Relaxed structures from a DFT study of SiH2F adsorbed on Si-terminated TaSi2(10-12)

They can include metastable forms and reference structures, such as a clean host or a free molecule. Learned potentials proposed many of the starting structures, and made any amorphous part.

A slab (FH2Si61Ta27), relaxed in rev-vdW-DF2 with the first 45 atoms held:
91
Lattice="14.3049 0 0 -4.6427 10.6756 0 0 0 22.5" pbc="T T F"
Si 10.787 1.638 6
Si 6.519 2.264 6.038
Si -0.298 5.197 6
Si 9.74 5.822 6.038
Si 2.923 8.755 6
Si -1.344 9.381 6.038
Si 13.721 0.529 6.488
Si 2.636 4.087 6.488
Si 5.857 7.646 6.488
Ta 8.317 0.564 6.88
Si 4.068 1.101 6.86
Ta 11.538 4.123 6.88
Si 7.289 4.66 6.86
Ta 0.454 7.681 6.88
Si 10.509 8.218 6.86
Ta 0.257 3.004 7.31
Ta 3.478 6.563 7.31
Ta 6.698 10.121 7.31
Ta 1.67 0.107 7.74
Ta 4.891 3.665 7.74
Ta 8.112 7.224 7.74
Si 9.069 3.049 7.759
Si -2.015 6.607 7.759
Si 1.205 10.166 7.759
Si 12.182 1.921 8.132
Si 1.098 5.48 8.132
Si 4.319 9.038 8.132
Si 6.761 2.045 8.581
Si 2.493 2.671 8.62
Si 9.981 5.604 8.581
Si 5.714 6.229 8.62
Si -1.103 9.162 8.581
Si 8.935 9.788 8.62
Si 9.695 0.936 9.069
Si -1.389 4.494 9.069
Si 1.831 8.053 9.069
Si 0.042 1.508 9.442
Si 3.263 5.067 9.442
Si 6.483 8.625 9.442
Ta 4.291 0.971 9.461
Ta 7.512 4.53 9.461
Ta 10.733 8.088 9.461
Ta 10.536 3.411 9.891
Ta -0.548 6.97 9.891
Ta 2.672 10.528 9.891
Ta 11.948 0.517 10.306
Si 5.057 3.443 10.329
Ta 0.864 4.08 10.3
Si 8.264 7.006 10.311
Ta 4.085 7.629 10.301
Si -2.821 10.559 10.31
Si 8.171 2.324 10.739
Si 11.391 5.892 10.689
Si 0.311 9.445 10.699
Si 2.69 2.456 11.218
Si 12.782 3.08 11.161
Si 1.69 6.641 11.173
Si 4.915 10.198 11.174
Si 5.928 6.007 11.253
Si 9.143 9.576 11.255
Si 5.659 1.355 11.689
Si 8.857 4.927 11.703
Si -2.225 8.481 11.717
Ta 0.286 1.408 12.024
Ta 3.497 4.969 12.016
Ta 6.728 8.521 12.031
Si 10.415 1.913 12.2
Si -0.681 5.48 12.201
Si 2.567 9.015 12.199
Ta 3.316 0.242 12.387
Ta 9.758 7.348 12.391
Ta 6.527 3.774 12.499
Ta 11.149 4.485 12.825
Ta 0.039 8.011 12.834
Si 12.224 0.273 12.948
Ta 7.911 0.918 12.93
Si 1.126 3.818 12.941
Si 4.363 7.348 12.947
Si 4.104 2.686 13.212
Si -3.731 9.784 13.247
Si 7.352 6.237 13.256
Si 0.957 10.345 13.536
Si 12.789 2.671 13.565
Si 8.969 3.377 13.595
Si 1.654 6.181 13.578
Si -2.223 6.875 13.616
Si 4.931 9.752 13.568
H 7.758 1.263 14.814
Si 6.708 2.531 14.866
F 5.498 1.827 15.726
H 7.455 3.223 15.965

A slab (FH2Si61Ta27), relaxed in rev-vdW-DF2 with the first 45 atoms held:
91
Lattice="14.3049 0 0 -4.6427 10.6756 0 0 0 22.5" pbc="T T F"
Si 10.787 1.638 6
Si 6.519 2.264 6.038
Si -0.298 5.197 6
Si 9.74 5.822 6.038
Si 2.923 8.755 6
Si -1.344 9.381 6.038
Si 13.721 0.529 6.488
Si 2.636 4.087 6.488
Si 5.857 7.646 6.488
Ta 8.317 0.564 6.88
Si 4.068 1.101 6.86
Ta 11.538 4.123 6.88
Si 7.289 4.66 6.86
Ta 0.454 7.681 6.88
Si 10.509 8.218 6.86
Ta 0.257 3.004 7.31
Ta 3.478 6.563 7.31
Ta 6.698 10.121 7.31
Ta 1.67 0.107 7.74
Ta 4.891 3.665 7.74
Ta 8.112 7.224 7.74
Si 9.069 3.049 7.759
Si -2.015 6.607 7.759
Si 1.205 10.166 7.759
Si 12.182 1.921 8.132
Si 1.098 5.48 8.132
Si 4.319 9.038 8.132
Si 6.761 2.045 8.581
Si 2.493 2.671 8.62
Si 9.981 5.604 8.581
Si 5.714 6.229 8.62
Si -1.103 9.162 8.581
Si 8.935 9.788 8.62
Si 9.695 0.936 9.069
Si -1.389 4.494 9.069
Si 1.831 8.053 9.069
Si 0.042 1.508 9.442
Si 3.263 5.067 9.442
Si 6.483 8.625 9.442
Ta 4.291 0.971 9.461
Ta 7.512 4.53 9.461
Ta 10.733 8.088 9.461
Ta 10.536 3.411 9.891
Ta -0.548 6.97 9.891
Ta 2.672 10.528 9.891
Ta 11.945 0.517 10.299
Si 5.055 3.452 10.311
Ta 0.872 4.067 10.301
Si 8.265 7 10.31
Ta 4.084 7.627 10.298
Si -2.81 10.565 10.329
Si 8.177 2.324 10.694
Si 11.399 5.885 10.694
Si 0.31 9.446 10.702
Si 12.771 3.088 11.177
Si 1.683 6.648 11.174
Si 9.136 9.562 11.212
Si 4.914 10.199 11.167
Si 2.698 2.441 11.313
Si 5.924 6.017 11.257
Si 8.877 4.923 11.712
Si -2.223 8.479 11.726
Si 5.622 1.351 11.755
Ta 0.264 1.407 12.019
Ta 3.493 4.995 12.008
Ta 6.729 8.526 12.021
Si 10.405 1.922 12.202
Si -0.693 5.481 12.2
Si 2.553 9.029 12.185
Ta 6.57 3.789 12.377
Ta 9.763 7.343 12.384
Ta 3.313 0.2 12.47
Ta 7.91 0.914 12.835
Ta 11.135 4.476 12.838
Ta 0.051 8.021 12.837
Si 12.207 0.265 12.942
Si 1.092 3.825 12.944
Si 4.357 7.377 12.945
Si 7.368 6.223 13.243
Si -3.821 9.776 13.232
Si 4.218 2.822 13.259
Si 12.744 2.632 13.582
Si 8.875 3.309 13.608
Si 1.671 6.195 13.578
Si -2.214 6.866 13.621
Si 4.904 9.763 13.566
Si 1.063 10.366 13.617
H 2.873 0.085 14.385
Si 3.409 1.482 14.968
F 2.057 2.027 15.676
H 4.326 1.069 16.062

A slab (FH2Si61Ta27), relaxed in rev-vdW-DF2 with the first 45 atoms held:
91
Lattice="14.3049 0 0 -4.6427 10.6756 0 0 0 22.5" pbc="T T F"
Si 10.787 1.638 6
Si 6.519 2.264 6.038
Si -0.298 5.197 6
Si 9.74 5.822 6.038
Si 2.923 8.755 6
Si -1.344 9.381 6.038
Si 13.721 0.529 6.488
Si 2.636 4.087 6.488
Si 5.857 7.646 6.488
Ta 8.317 0.564 6.88
Si 4.068 1.101 6.86
Ta 11.538 4.123 6.88
Si 7.289 4.66 6.86
Ta 0.454 7.681 6.88
Si 10.509 8.218 6.86
Ta 0.257 3.004 7.31
Ta 3.478 6.563 7.31
Ta 6.698 10.121 7.31
Ta 1.67 0.107 7.74
Ta 4.891 3.665 7.74
Ta 8.112 7.224 7.74
Si 9.069 3.049 7.759
Si -2.015 6.607 7.759
Si 1.205 10.166 7.759
Si 12.182 1.921 8.132
Si 1.098 5.48 8.132
Si 4.319 9.038 8.132
Si 6.761 2.045 8.581
Si 2.493 2.671 8.62
Si 9.981 5.604 8.581
Si 5.714 6.229 8.62
Si -1.103 9.162 8.581
Si 8.935 9.788 8.62
Si 9.695 0.936 9.069
Si -1.389 4.494 9.069
Si 1.831 8.053 9.069
Si 0.042 1.508 9.442
Si 3.263 5.067 9.442
Si 6.483 8.625 9.442
Ta 4.291 0.971 9.461
Ta 7.512 4.53 9.461
Ta 10.733 8.088 9.461
Ta 10.536 3.411 9.891
Ta -0.548 6.97 9.891
Ta 2.672 10.528 9.891
Ta 11.945 0.517 10.298
Si 5.057 3.453 10.311
Ta 0.872 4.066 10.305
Si 8.265 7.001 10.309
Ta 4.084 7.627 10.297
Si -2.811 10.563 10.329
Si 8.177 2.323 10.693
Si 11.4 5.885 10.695
Si 0.31 9.448 10.703
Si 12.772 3.089 11.177
Si 1.68 6.65 11.174
Si 9.135 9.562 11.213
Si 4.915 10.198 11.168
Si 2.702 2.442 11.303
Si 5.925 6.018 11.257
Si 8.877 4.923 11.711
Si -2.223 8.479 11.726
Si 5.621 1.353 11.764
Ta 0.266 1.406 12.022
Ta 3.493 5.001 12.003
Ta 6.728 8.525 12.021
Si 10.407 1.923 12.203
Si -0.689 5.481 12.204
Si 2.559 9.026 12.183
Ta 6.571 3.788 12.378
Ta 9.762 7.343 12.383
Ta 3.31 0.199 12.461
Ta 7.912 0.913 12.835
Ta 11.135 4.476 12.84
Ta 0.05 8.022 12.84
Si 12.205 0.26 12.941
Si 1.106 3.823 12.947
Si 4.356 7.379 12.945
Si 7.37 6.222 13.243
Si -3.817 9.776 13.23
Si 4.207 2.833 13.251
Si 12.73 2.622 13.58
Si 8.874 3.309 13.608
Si 1.672 6.196 13.579
Si -2.215 6.866 13.619
Si 4.902 9.76 13.569
Si 1.072 10.355 13.613
H 2.818 0.135 14.37
Si 3.295 1.554 14.947
H 2.045 2.007 15.617
F 4.326 1.141 16.12

A slab (FH2Si61Ta27), relaxed in rev-vdW-DF2 with the first 45 atoms held:
91
Lattice="14.3049 0 0 -4.6427 10.6756 0 0 0 22.5" pbc="T T F"
Si 10.787 1.638 6
Si 6.519 2.264 6.038
Si -0.298 5.197 6
Si 9.74 5.822 6.038
Si 2.923 8.755 6
Si -1.344 9.381 6.038
Si 13.721 0.529 6.488
Si 2.636 4.087 6.488
Si 5.857 7.646 6.488
Ta 8.317 0.564 6.88
Si 4.068 1.101 6.86
Ta 11.538 4.123 6.88
Si 7.289 4.66 6.86
Ta 0.454 7.681 6.88
Si 10.509 8.218 6.86
Ta 0.257 3.004 7.31
Ta 3.478 6.563 7.31
Ta 6.698 10.121 7.31
Ta 1.67 0.107 7.74
Ta 4.891 3.665 7.74
Ta 8.112 7.224 7.74
Si 9.069 3.049 7.759
Si -2.015 6.607 7.759
Si 1.205 10.166 7.759
Si 12.182 1.921 8.132
Si 1.098 5.48 8.132
Si 4.319 9.038 8.132
Si 6.761 2.045 8.581
Si 2.493 2.671 8.62
Si 9.981 5.604 8.581
Si 5.714 6.229 8.62
Si -1.103 9.162 8.581
Si 8.935 9.788 8.62
Si 9.695 0.936 9.069
Si -1.389 4.494 9.069
Si 1.831 8.053 9.069
Si 0.042 1.508 9.442
Si 3.263 5.067 9.442
Si 6.483 8.625 9.442
Ta 4.291 0.971 9.461
Ta 7.512 4.53 9.461
Ta 10.733 8.088 9.461
Ta 10.536 3.411 9.891
Ta -0.548 6.97 9.891
Ta 2.672 10.528 9.891
Ta 11.935 0.512 10.293
Si 5.047 3.436 10.315
Ta 0.868 4.073 10.302
Si 8.259 6.995 10.307
Ta 4.085 7.632 10.301
Si -2.81 10.565 10.34
Si 8.183 2.321 10.693
Si 11.4 5.882 10.694
Si 0.308 9.44 10.707
Si 2.723 2.456 11.208
Si 12.784 3.071 11.175
Si 1.683 6.642 11.174
Si 9.129 9.557 11.192
Si 4.913 10.193 11.171
Si 5.917 6.009 11.26
Si 5.661 1.318 11.704
Si 8.879 4.907 11.704
Si -2.214 8.48 11.733
Ta 3.49 4.974 12.024
Ta 6.722 8.517 12.021
Ta 0.31 1.402 12.091
Si 10.405 1.918 12.197
Si -0.704 5.493 12.205
Si 2.542 9.033 12.208
Ta 6.565 3.779 12.384
Ta 9.755 7.324 12.378
Ta 3.292 0.257 12.489
Ta 7.914 0.907 12.838
Ta 11.136 4.462 12.836
Ta 0.048 8.028 12.846
Si 12.217 0.244 12.93
Si 1.07 3.924 12.913
Si 4.349 7.383 12.943
Si 4.244 2.736 13.155
Si 7.381 6.213 13.234
Si -3.869 9.693 13.217
Si 12.737 2.618 13.592
Si 8.878 3.303 13.616
Si 1.711 6.247 13.594
Si -2.217 6.852 13.628
Si 4.893 9.757 13.572
Si 1.024 10.418 13.627
H 2.925 0.304 14.371
Si 1.707 1.439 14.368
H 2.322 2.606 15.093
F 0.88 0.776 15.616

A slab (FH2Si61Ta27), relaxed in rev-vdW-DF2 with the first 45 atoms held:
91
Lattice="14.3049 0 0 -4.6427 10.6756 0 0 0 22.5" pbc="T T F"
Si 10.787 1.638 6
Si 6.519 2.264 6.038
Si -0.298 5.197 6
Si 9.74 5.822 6.038
Si 2.923 8.755 6
Si -1.344 9.381 6.038
Si 13.721 0.529 6.488
Si 2.636 4.087 6.488
Si 5.857 7.646 6.488
Ta 8.317 0.564 6.88
Si 4.068 1.101 6.86
Ta 11.538 4.123 6.88
Si 7.289 4.66 6.86
Ta 0.454 7.681 6.88
Si 10.509 8.218 6.86
Ta 0.257 3.004 7.31
Ta 3.478 6.563 7.31
Ta 6.698 10.121 7.31
Ta 1.67 0.107 7.74
Ta 4.891 3.665 7.74
Ta 8.112 7.224 7.74
Si 9.069 3.049 7.759
Si -2.015 6.607 7.759
Si 1.205 10.166 7.759
Si 12.182 1.921 8.132
Si 1.098 5.48 8.132
Si 4.319 9.038 8.132
Si 6.761 2.045 8.581
Si 2.493 2.671 8.62
Si 9.981 5.604 8.581
Si 5.714 6.229 8.62
Si -1.103 9.162 8.581
Si 8.935 9.788 8.62
Si 9.695 0.936 9.069
Si -1.389 4.494 9.069
Si 1.831 8.053 9.069
Si 0.042 1.508 9.442
Si 3.263 5.067 9.442
Si 6.483 8.625 9.442
Ta 4.291 0.971 9.461
Ta 7.512 4.53 9.461
Ta 10.733 8.088 9.461
Ta 10.536 3.411 9.891
Ta -0.548 6.97 9.891
Ta 2.672 10.528 9.891
Ta 11.938 0.51 10.291
Si 5.045 3.437 10.317
Ta 0.868 4.077 10.296
Si 8.259 6.995 10.305
Ta 4.086 7.631 10.299
Si -2.811 10.567 10.344
Si 8.184 2.32 10.692
Si 11.401 5.88 10.692
Si 0.311 9.439 10.703
Si 2.71 2.453 11.226
Si 12.787 3.066 11.173
Si 1.684 6.643 11.17
Si 9.129 9.559 11.206
Si 4.913 10.194 11.17
Si 5.92 6.01 11.258
Si 5.663 1.315 11.7
Si 8.881 4.903 11.702
Si -2.211 8.478 11.723
Ta 3.494 4.98 12.017
Ta 6.722 8.515 12.021
Ta 0.302 1.399 12.104
Si 10.408 1.917 12.205
Si -0.702 5.496 12.197
Si 2.543 9.033 12.208
Ta 6.568 3.781 12.382
Ta 9.759 7.317 12.371
Ta 3.299 0.252 12.491
Ta 7.915 0.909 12.84
Ta 11.139 4.463 12.837
Ta 0.048 8.031 12.842
Si 12.202 0.255 12.925
Si 1.068 3.93 12.904
Si 4.348 7.386 12.942
Si 4.252 2.742 13.148
Si 7.384 6.212 13.232
Si -3.851 9.665 13.219
Si 12.776 2.649 13.596
Si 8.879 3.304 13.617
Si 1.711 6.246 13.589
Si -2.211 6.849 13.625
Si 4.898 9.759 13.573
Si 1.028 10.419 13.627
H 2.924 0.306 14.385
Si 1.588 1.252 14.433
F 2.165 2.57 15.242
H 0.973 0.521 15.585
